Relaxed structures from a DFT study of Mo(CO)6 adsorbed on amorphous SiO2 with 2.1 OSiMe3 and 2.1 OH per nm²

They can include metastable forms and reference structures, such as a clean host or a free molecule. Learned potentials proposed many of the starting structures, and made any amorphous part.

A slab (C15H36MoO66Si32), relaxed in r2SCAN+rVV10 with the first 34 atoms held:
150
Lattice="12.0481 0 0 -0.1842 12.0409 0 0 0 35" pbc="T T F"
H 6.495 8.504 5
H 1.397 2.37 5.221
H 5.891 4.253 5.189
H 11.44 11.547 5.236
O 0.269 11.591 5.618
O 0.771 2.226 5.933
O 8.161 3.645 6.092
H 10.633 4.226 6.212
Si 6.606 3.958 6.436
Si 6.571 8.685 6.449
Si 0.771 0.764 6.654
O 7.192 10.182 6.744
H 2.94 4.14 6.884
Si 9.444 3.98 7.027
O 5.941 2.668 7.147
O 7.549 7.546 7.092
O 5.076 8.57 7.086
O 2.237 0.405 7.21
O 6.488 5.182 7.481
O 9.145 0.083 7.704
O 11.695 0.874 7.784
O 9.067 5.368 7.81
O 3.884 10.753 7.875
O 9.703 2.679 7.951
Si 7.654 6.183 7.968
Si 7.948 10.878 8
Si 3.326 0.06 8.346
Si 10.2 1.178 8.301
Si 4.285 9.267 8.312
O 8.806 9.659 8.647
O 2.967 8.441 8.835
O 6.863 11.426 9.101
O 5.329 9.28 9.562
O 2.308 11.819 9.685
Si 3.017 4.296 8.331
O 3.018 5.893 8.455
O 4.472 1.163 8.66
Si 5.365 2.514 8.665
O 4.388 3.747 8.99
O 1.811 3.596 9.161
O 7.32 6.437 9.529
Si 2.851 7.018 9.572
O 6.54 2.61 9.794
O 10.341 1.093 9.907
Si 9.203 9.476 10.212
O 1.409 6.778 10.276
O 10.679 10.03 10.488
O 11.745 3.257 10.565
O 4.141 7.023 10.571
Si 1.313 3.316 10.682
O 9.012 7.966 10.718
Si 7.101 11.48 10.698
O 9.048 3.167 10.771
Si 10.461 2.355 10.932
Si 4.968 8.393 10.91
Si 7.612 2.435 10.998
Si 7.67 7.08 10.963
Si 2.012 0.29 11.141
O 7.934 0.852 11.085
O 8.175 10.355 11.103
O 1.982 1.923 11.223
O 0.325 11.824 11.385
O 6.414 7.987 11.501
O 1.708 4.579 11.65
O 5.838 11.262 11.682
Si 1.172 6.123 11.751
Si 11.397 10.623 11.81
O 3.968 9.241 11.853
O 7.971 6.015 12.125
O 2.77 11.621 12.261
O 10.711 1.841 12.434
O 11.713 6.137 12.351
O 0.204 9.371 12.368
O 7.115 2.796 12.498
O 1.946 7.204 12.703
O 10.298 11.271 12.842
Si 3.361 10.267 12.947
H 7.971 10.285 13.335
Si 5.943 11.236 13.325
Si 1.14 8.477 13.353
Si 10.282 0.727 13.518
H 4.227 3.012 13.58
H 5.024 4.591 13.617
Si 8.295 6.295 13.711
O 6.208 0.71 13.834
Si 7.326 1.868 13.835
O 9.728 7.064 13.798
O 7.136 10.247 13.82
O 8.745 1.089 13.917
Si 11.247 6.541 13.883
O 2.263 9.514 13.874
O 4.569 10.666 13.935
H 6.988 8.107 14.063
C 4.487 3.856 14.224
O 7.137 7.208 14.385
O 0.123 7.803 14.41
H 3.552 4.322 14.545
O 8.508 4.934 14.514
H 7.845 4.265 14.746
O 11.195 0.796 14.829
O 11.485 5.3 14.854
O 7.01 2.811 15.108
H 10.731 9.656 15.2
O 4.346 7.932 15.498
H 1.415 11.11 15.617
Si 5.505 3.329 15.692
H 9.24 10.449 15.715
H 0.724 2.77 15.786
H 4.541 1.068 15.988
C 10.291 10.29 15.971
H 1.938 4.003 16.143
H 6.294 5.61 16.231
Si 11.192 11.904 16.205
Si 11.706 4.895 16.45
C 4.946 8.384 16.355
C 0.981 3.586 16.465
C 0.963 11.639 16.459
O 7.049 11.762 16.539
H 1.675 0.547 16.585
C 4.711 1.935 16.63
H 9.733 3.414 16.565
C 5.873 4.775 16.796
H 10.316 9.722 16.906
H 3.743 2.257 17.023
H 1.16 6.798 16.97
C 6.659 10.793 17.003
C 10.101 4.266 17.14
H 9.34 5.044 17.099
O 8.607 7.493 17.142
H 4.947 5.12 17.265
H 11.53 7.207 17.327
C 0.226 6.408 17.38
C 7.66 8.068 17.414
H 1.14 11.042 17.356
H 9.583 1.022 17.457
H 5.328 1.623 17.475
H 1.121 3.168 17.466
C 10.629 0.77 17.645
H 6.572 4.508 17.592
H 11.162 1.694 17.866
Mo 5.985 9.123 17.985
H 10.218 3.952 18.181
H 0.39 6.173 18.435
H 10.666 0.14 18.539
C 4.333 10.194 18.563
O 3.425 10.8 18.897
C 5.33 7.523 19.091
C 7 9.784 19.632
O 4.966 6.652 19.734
O 7.572 10.149 20.551

A slab (C15H36MoO66Si32), relaxed in r2SCAN+rVV10 with the first 34 atoms held:
150
Lattice="12.0481 0 0 -0.1842 12.0409 0 0 0 35" pbc="T T F"
H 6.495 8.504 5
H 1.397 2.37 5.221
H 5.891 4.253 5.189
H 11.44 11.547 5.236
O 0.269 11.591 5.618
O 0.771 2.226 5.933
O 8.161 3.645 6.092
H 10.633 4.226 6.212
Si 6.606 3.958 6.436
Si 6.571 8.685 6.449
Si 0.771 0.764 6.654
O 7.192 10.182 6.744
H 2.94 4.14 6.884
Si 9.444 3.98 7.027
O 5.941 2.668 7.147
O 7.549 7.546 7.092
O 5.076 8.57 7.086
O 2.237 0.405 7.21
O 6.488 5.182 7.481
O 9.145 0.083 7.704
O 11.695 0.874 7.784
O 9.067 5.368 7.81
O 3.884 10.753 7.875
O 9.703 2.679 7.951
Si 7.654 6.183 7.968
Si 7.948 10.878 8
Si 3.326 0.06 8.346
Si 10.2 1.178 8.301
Si 4.285 9.267 8.312
O 8.806 9.659 8.647
O 2.967 8.441 8.835
O 6.863 11.426 9.101
O 5.329 9.28 9.562
O 2.308 11.819 9.685
Si 3.015 4.295 8.331
O 3.024 5.892 8.448
O 4.474 1.162 8.661
Si 5.366 2.514 8.669
O 4.384 3.743 8.99
O 1.805 3.602 9.161
O 7.322 6.432 9.531
Si 2.856 7.015 9.566
O 6.531 2.616 9.812
O 10.332 1.088 9.907
Si 9.204 9.472 10.21
O 1.412 6.776 10.263
O 10.685 10.018 10.469
O 11.735 3.249 10.563
O 4.144 7.019 10.567
Si 1.302 3.314 10.678
O 9.009 7.964 10.722
Si 7.1 11.476 10.699
O 9.041 3.16 10.792
Si 10.454 2.345 10.937
Si 4.965 8.392 10.907
Si 7.602 2.434 11.02
Si 7.666 7.077 10.967
Si 2.014 0.29 11.14
O 7.92 0.851 11.092
O 8.184 10.359 11.101
O 1.975 1.924 11.22
O 0.327 11.82 11.376
O 6.412 7.991 11.496
O 1.688 4.577 11.65
Si 1.162 6.126 11.735
O 5.839 11.247 11.684
O 3.957 9.238 11.844
Si 11.409 10.606 11.789
O 7.958 6.017 12.137
O 11.693 6.17 12.307
O 0.224 9.356 12.334
O 2.77 11.622 12.263
O 10.717 1.821 12.435
O 7.12 2.784 12.533
O 1.944 7.189 12.7
O 10.31 11.24 12.828
Si 3.357 10.262 12.943
Si 1.142 8.47 13.34
Si 5.944 11.217 13.326
H 7.984 10.298 13.351
Si 10.291 0.692 13.506
Si 8.267 6.334 13.721
O 6.213 0.685 13.847
Si 11.239 6.549 13.849
O 9.719 7.065 13.798
O 7.141 10.229 13.818
O 8.749 1.028 13.892
Si 7.34 1.832 13.851
O 2.257 9.511 13.868
O 4.57 10.644 13.932
H 7.042 8.216 14.042
O 7.138 7.305 14.354
O 0.11 7.807 14.391
O 8.424 4.999 14.582
H 7.769 4.297 14.707
O 11.196 0.755 14.824
O 11.498 5.286 14.783
H 4.903 4.85 14.997
H 4.011 1.881 15.221
O 7.095 2.743 15.153
H 10.642 9.627 15.178
O 4.305 7.869 15.301
H 0.706 2.65 15.531
H 1.367 10.981 15.626
H 2.006 3.839 15.676
H 9.175 10.456 15.711
C 5.287 4.741 16.015
C 10.224 10.265 15.957
C 4.526 1.8 16.181
C 1.096 3.461 16.15
H 6.064 5.498 16.15
C 4.9 8.231 16.202
Si 11.167 11.853 16.197
H 4.853 0.766 16.294
Si 5.92 3.022 16.328
Si 11.888 4.821 16.325
C 0.93 11.543 16.454
H 1.667 0.44 16.55
H 9.874 3.425 16.59
H 4.467 4.973 16.701
H 1.483 6.631 16.738
O 6.946 11.565 16.663
H 10.24 9.689 16.887
H 3.794 2.012 16.965
H 1.375 3.045 17.122
C 10.323 4.252 17.145
O 8.621 7.386 17.078
C 6.555 10.573 17.078
H 9.599 5.068 17.156
C 0.577 6.273 17.234
H 11.924 7.109 17.286
C 7.632 7.892 17.337
H 9.593 1.04 17.432
H 1.094 10.965 17.367
C 10.625 0.742 17.633
H 11.195 1.642 17.863
Mo 5.891 8.826 17.92
C 6.772 2.901 17.972
H 7.618 3.59 18.024
H 7.149 1.892 18.152
H 10.492 3.926 18.174
H 0.84 5.991 18.257
H 10.623 0.11 18.526
C 4.19 9.782 18.55
H 6.082 3.153 18.781
C 5.273 7.084 18.813
O 3.254 10.323 18.921
O 4.941 6.112 19.314
C 6.814 9.368 19.662
O 7.325 9.67 20.639

A slab (C15H36MoO66Si32), relaxed in r2SCAN+rVV10 with the first 34 atoms held:
150
Lattice="12.0481 0 0 -0.1842 12.0409 0 0 0 35" pbc="T T F"
H 6.495 8.504 5
H 1.397 2.37 5.221
H 5.891 4.253 5.189
H 11.44 11.547 5.236
O 0.269 11.591 5.618
O 0.771 2.226 5.933
O 8.161 3.645 6.092
H 10.633 4.226 6.212
Si 6.606 3.958 6.436
Si 6.571 8.685 6.449
Si 0.771 0.764 6.654
O 7.192 10.182 6.744
H 2.94 4.14 6.884
Si 9.444 3.98 7.027
O 5.941 2.668 7.147
O 7.549 7.546 7.092
O 5.076 8.57 7.086
O 2.237 0.405 7.21
O 6.488 5.182 7.481
O 9.145 0.083 7.704
O 11.695 0.874 7.784
O 9.067 5.368 7.81
O 3.884 10.753 7.875
O 9.703 2.679 7.951
Si 7.654 6.183 7.968
Si 7.948 10.878 8
Si 3.326 0.06 8.346
Si 10.2 1.178 8.301
Si 4.285 9.267 8.312
O 8.806 9.659 8.647
O 2.967 8.441 8.835
O 6.863 11.426 9.101
O 5.329 9.28 9.562
O 2.308 11.819 9.685
Si 3.016 4.296 8.33
O 3.017 5.893 8.454
O 4.471 1.163 8.66
Si 5.364 2.513 8.663
O 4.385 3.746 8.99
O 1.807 3.601 9.159
O 7.31 6.431 9.53
Si 2.843 7.018 9.569
O 6.541 2.616 9.786
O 10.34 1.092 9.907
Si 9.205 9.475 10.212
O 1.4 6.78 10.27
O 10.686 10.012 10.493
O 11.739 3.263 10.558
O 4.128 7.026 10.576
Si 1.305 3.319 10.677
O 9.007 7.958 10.71
Si 7.106 11.468 10.71
O 9.048 3.165 10.772
Si 10.461 2.353 10.933
Si 4.955 8.399 10.904
Si 7.61 2.434 10.991
Si 7.664 7.084 10.957
Si 2.006 0.294 11.136
O 7.922 0.853 11.089
O 8.178 10.345 11.091
O 1.974 1.928 11.219
O 0.325 11.818 11.368
O 6.393 7.97 11.507
O 1.702 4.582 11.648
Si 1.171 6.128 11.747
O 5.858 11.239 11.717
Si 11.393 10.624 11.813
O 3.969 9.245 11.859
O 7.961 6.021 12.133
O 2.764 11.631 12.259
O 10.724 1.846 12.434
O 11.716 6.146 12.359
O 0.205 9.375 12.382
O 7.103 2.819 12.483
O 1.953 7.208 12.696
O 10.315 11.287 12.841
Si 3.365 10.285 12.945
Si 1.151 8.484 13.354
Si 5.963 11.255 13.367
Si 10.274 0.731 13.516
H 4.173 3.125 13.61
H 5.091 4.626 13.576
Si 8.319 6.368 13.692
O 6.205 0.743 13.845
Si 7.325 1.897 13.823
O 9.752 7.104 13.808
O 8.752 1.149 13.913
Si 11.264 6.553 13.893
H 6.34 7.382 13.929
O 2.277 9.516 13.874
H 7.309 9.478 13.873
O 4.561 10.691 13.936
O 7.215 10.439 13.956
C 4.512 3.963 14.226
O 7.246 7.494 14.232
O 0.155 7.797 14.425
H 3.625 4.513 14.55
O 8.441 5.061 14.591
H 7.834 4.312 14.714
O 11.176 0.807 14.839
O 11.464 5.301 14.856
O 7.018 2.87 15.082
H 10.74 9.648 15.207
O 4.544 7.996 15.403
H 1.414 11.135 15.54
Si 5.526 3.393 15.683
H 9.248 10.457 15.671
H 0.687 2.733 15.751
H 4.543 1.139 15.96
H 1.912 3.974 16.029
C 10.288 10.291 15.964
Si 11.198 11.898 16.195
H 6.363 5.651 16.281
C 5.062 8.489 16.296
C 0.976 3.557 16.408
Si 11.7 4.864 16.44
C 0.975 11.624 16.411
H 9.726 3.38 16.547
H 1.688 0.525 16.574
C 4.709 2.004 16.605
O 7.12 11.918 16.627
C 5.91 4.814 16.817
H 10.288 9.733 16.905
H 3.738 2.331 16.986
H 1.158 6.757 16.991
C 6.731 10.924 17.031
C 10.1 4.223 17.131
H 9.341 5.005 17.107
O 8.598 7.527 17.097
H 4.988 5.169 17.285
H 1.164 10.985 17.277
H 1.171 3.151 17.404
C 0.224 6.359 17.394
H 11.529 7.16 17.354
C 7.682 8.14 17.389
H 9.633 1.015 17.516
H 5.314 1.687 17.457
H 6.597 4.515 17.613
C 10.682 0.752 17.668
H 11.23 1.67 17.883
Mo 6.026 9.224 17.957
H 10.225 3.892 18.166
H 0.388 6.108 18.445
C 4.372 10.311 18.509
H 10.743 0.112 18.553
O 3.464 10.924 18.827
C 5.316 7.633 19.035
C 7.032 9.839 19.634
O 4.914 6.771 19.667
O 7.604 10.168 20.566

A slab (C15H36MoO66Si32), relaxed in r2SCAN+rVV10 with the first 34 atoms held:
150
Lattice="12.0481 0 0 -0.1842 12.0409 0 0 0 35" pbc="T T F"
H 6.495 8.504 5
H 1.397 2.37 5.221
H 5.891 4.253 5.189
H 11.44 11.547 5.236
O 0.269 11.591 5.618
O 0.771 2.226 5.933
O 8.161 3.645 6.092
H 10.633 4.226 6.212
Si 6.606 3.958 6.436
Si 6.571 8.685 6.449
Si 0.771 0.764 6.654
O 7.192 10.182 6.744
H 2.94 4.14 6.884
Si 9.444 3.98 7.027
O 5.941 2.668 7.147
O 7.549 7.546 7.092
O 5.076 8.57 7.086
O 2.237 0.405 7.21
O 6.488 5.182 7.481
O 9.145 0.083 7.704
O 11.695 0.874 7.784
O 9.067 5.368 7.81
O 3.884 10.753 7.875
O 9.703 2.679 7.951
Si 7.654 6.183 7.968
Si 7.948 10.878 8
Si 3.326 0.06 8.346
Si 10.2 1.178 8.301
Si 4.285 9.267 8.312
O 8.806 9.659 8.647
O 2.967 8.441 8.835
O 6.863 11.426 9.101
O 5.329 9.28 9.562
O 2.308 11.819 9.685
Si 3.016 4.296 8.332
O 3.018 5.892 8.455
O 4.472 1.163 8.66
Si 5.365 2.514 8.665
O 4.387 3.746 8.99
O 1.811 3.596 9.162
O 7.321 6.435 9.53
Si 2.851 7.017 9.571
O 6.54 2.611 9.793
O 10.341 1.093 9.908
Si 9.204 9.476 10.212
O 1.409 6.777 10.275
O 10.68 10.029 10.489
O 11.743 3.258 10.563
O 4.141 7.022 10.57
Si 1.311 3.315 10.681
O 9.012 7.966 10.717
Si 7.101 11.479 10.699
O 9.047 3.166 10.775
Si 10.46 2.355 10.933
Si 4.968 8.393 10.909
Si 7.611 2.434 10.999
Si 7.671 7.08 10.964
Si 2.014 0.289 11.142
O 7.933 0.852 11.085
O 8.176 10.355 11.103
O 1.979 1.922 11.224
O 0.329 11.819 11.39
O 6.414 7.988 11.5
O 1.707 4.578 11.65
O 5.839 11.261 11.684
Si 1.172 6.123 11.75
Si 11.395 10.621 11.813
O 3.967 9.24 11.852
O 7.971 6.018 12.128
O 2.775 11.621 12.262
O 10.716 1.842 12.435
O 11.714 6.136 12.352
O 0.196 9.367 12.377
O 7.108 2.794 12.498
O 1.946 7.205 12.702
O 10.295 11.273 12.842
Si 3.362 10.265 12.947
H 7.978 10.293 13.341
Si 5.945 11.233 13.327
Si 1.139 8.475 13.356
Si 10.281 0.729 13.518
H 4.205 2.998 13.593
H 5.02 4.568 13.612
Si 8.294 6.299 13.713
O 6.207 0.706 13.838
Si 7.322 1.868 13.834
O 9.729 7.065 13.801
O 7.141 10.245 13.821
O 8.744 1.092 13.913
Si 11.248 6.538 13.886
O 2.262 9.514 13.873
O 4.571 10.659 13.936
H 7.002 8.121 14.073
C 4.479 3.845 14.229
O 7.139 7.217 14.387
O 0.128 7.795 14.416
O 8.503 4.939 14.517
H 3.552 4.326 14.552
O 11.188 0.795 14.834
H 7.844 4.267 14.751
O 11.48 5.293 14.853
O 7.007 2.81 15.108
H 10.706 9.65 15.182
O 4.331 7.901 15.5
H 1.404 11.101 15.581
Si 5.5 3.32 15.694
H 9.224 10.453 15.707
H 0.744 2.772 15.795
H 4.549 1.054 15.991
C 10.275 10.283 15.958
H 1.93 4.034 16.154
H 6.277 5.605 16.234
Si 11.188 11.889 16.2
Si 11.681 4.88 16.448
C 4.921 8.356 16.362
C 0.959 11.614 16.437
H 9.73 3.364 16.534
C 0.981 3.596 16.474
H 1.672 0.519 16.578
C 4.713 1.923 16.632
O 7.031 11.731 16.565
C 5.865 4.766 16.799
H 10.297 9.709 16.889
H 3.742 2.239 17.023
H 1.09 6.809 17.008
C 6.632 10.764 17.026
C 10.079 4.22 17.114
H 9.307 4.988 17.066
O 8.576 7.471 17.17
H 4.939 5.103 17.274
H 11.446 7.179 17.338
H 1.141 10.998 17.321
C 0.157 6.396 17.398
C 7.627 8.043 17.439
H 9.593 1 17.481
H 5.331 1.616 17.479
H 1.126 3.185 17.476
H 6.571 4.5 17.59
C 10.641 0.745 17.654
H 11.179 1.667 17.876
Mo 5.947 9.094 18.001
H 10.191 3.906 18.155
H 10.688 0.109 18.542
H 0.306 6.156 18.454
C 4.293 10.164 18.575
O 3.383 10.767 18.91
C 5.278 7.495 19.099
O 4.904 6.627 19.739
C 6.949 9.744 19.66
O 7.513 10.099 20.589

A slab (C9H36O60Si32), relaxed in r2SCAN+rVV10 with the first 34 atoms held:
137
Lattice="12.0481 0 0 -0.1842 12.0409 0 0 0 31" pbc="T T F"
H 6.495 8.504 5
H 1.397 2.37 5.221
H 5.891 4.253 5.189
H 11.44 11.547 5.236
O 0.269 11.591 5.618
O 0.771 2.226 5.933
O 8.161 3.645 6.092
H 10.633 4.226 6.212
Si 6.606 3.958 6.436
Si 6.571 8.685 6.449
Si 0.771 0.764 6.654
O 7.192 10.182 6.744
H 2.94 4.14 6.884
Si 9.444 3.98 7.027
O 5.941 2.668 7.147
O 7.549 7.546 7.092
O 5.076 8.57 7.086
O 2.237 0.405 7.21
O 6.488 5.182 7.481
O 9.145 0.083 7.704
O 11.695 0.874 7.784
O 9.067 5.368 7.81
O 3.884 10.753 7.875
O 9.703 2.679 7.951
Si 7.654 6.183 7.968
Si 7.948 10.878 8
Si 3.326 0.06 8.346
Si 10.2 1.178 8.301
Si 4.285 9.267 8.312
O 8.806 9.659 8.647
O 2.967 8.441 8.835
O 6.863 11.426 9.101
O 5.329 9.28 9.562
O 2.308 11.819 9.685
Si 3.015 4.297 8.332
O 3.022 5.893 8.454
O 4.473 1.162 8.66
Si 5.365 2.513 8.666
O 4.384 3.743 8.991
O 1.805 3.605 9.163
O 7.318 6.439 9.528
Si 2.856 7.018 9.571
O 6.537 2.613 9.799
O 10.338 1.093 9.907
Si 9.203 9.472 10.21
O 1.415 6.782 10.276
O 10.684 10.02 10.466
O 11.738 3.254 10.568
O 4.143 7.024 10.572
Si 1.306 3.318 10.682
O 9.011 7.963 10.721
Si 7.102 11.477 10.701
O 9.043 3.163 10.793
Si 10.458 2.349 10.938
Si 4.968 8.395 10.911
Si 7.606 2.429 11.006
Si 7.668 7.078 10.966
Si 2.011 0.295 11.138
O 7.937 0.849 11.078
O 8.178 10.353 11.103
O 1.983 1.929 11.221
O 0.319 11.837 11.362
O 6.412 7.986 11.505
O 1.694 4.58 11.655
Si 1.167 6.127 11.747
O 5.848 11.267 11.699
O 3.962 9.245 11.847
Si 11.412 10.617 11.779
O 7.966 6.003 12.118
O 11.7 6.166 12.324
O 0.251 9.377 12.313
O 2.759 11.621 12.264
O 10.721 1.822 12.435
O 7.096 2.769 12.509
O 1.942 7.194 12.717
O 10.312 11.242 12.82
Si 3.358 10.269 12.946
Si 1.143 8.488 13.337
H 7.958 10.246 13.327
Si 5.947 11.222 13.345
Si 10.287 0.692 13.5
Si 8.309 6.232 13.706
Si 7.336 1.841 13.839
H 4.266 3.379 13.804
O 9.713 7.054 13.797
O 7.139 10.235 13.838
O 6.211 0.69 13.882
O 8.746 1.043 13.887
H 5.228 4.858 13.94
Si 11.244 6.567 13.859
O 2.268 9.509 13.879
O 4.564 10.658 13.934
H 6.98 7.986 14.221
O 8.605 4.844 14.436
O 7.131 7.06 14.446
O 0.089 7.852 14.381
C 4.648 4.125 14.507
H 7.954 4.186 14.726
O 11.185 0.743 14.823
O 11.539 5.336 14.826
H 3.789 4.653 14.929
O 7.096 2.777 15.133
H 10.519 9.674 15.235
H 0.443 2.638 15.731
H 1.865 3.675 15.826
H 9.052 10.515 15.754
H 1.256 10.945 15.81
H 4.484 1.187 15.932
Si 5.676 3.355 15.854
C 10.097 10.317 16.01
Si 11.059 11.895 16.238
C 0.918 3.43 16.314
Si 11.868 4.927 16.397
H 6.706 5.476 16.593
C 0.804 11.561 16.591
H 1.557 0.45 16.656
C 4.806 1.929 16.665
H 1.637 6.589 16.704
H 9.71 3.778 16.763
H 10.096 9.745 16.942
C 6.244 4.619 17.087
H 3.918 2.283 17.197
H 9.618 5.468 17.242
C 0.706 6.344 17.223
H 0.093 7.248 17.236
H 9.431 1.146 17.306
H 1.146 3.038 17.308
C 10.257 4.582 17.259
H 5.452 1.43 17.391
H 0.922 11.028 17.538
C 10.454 0.873 17.579
H 5.396 4.99 17.668
H 11.005 1.795 17.769
H 6.968 4.193 17.785
H 10.414 4.298 18.304
H 0.955 6.092 18.257
H 10.41 0.309 18.514
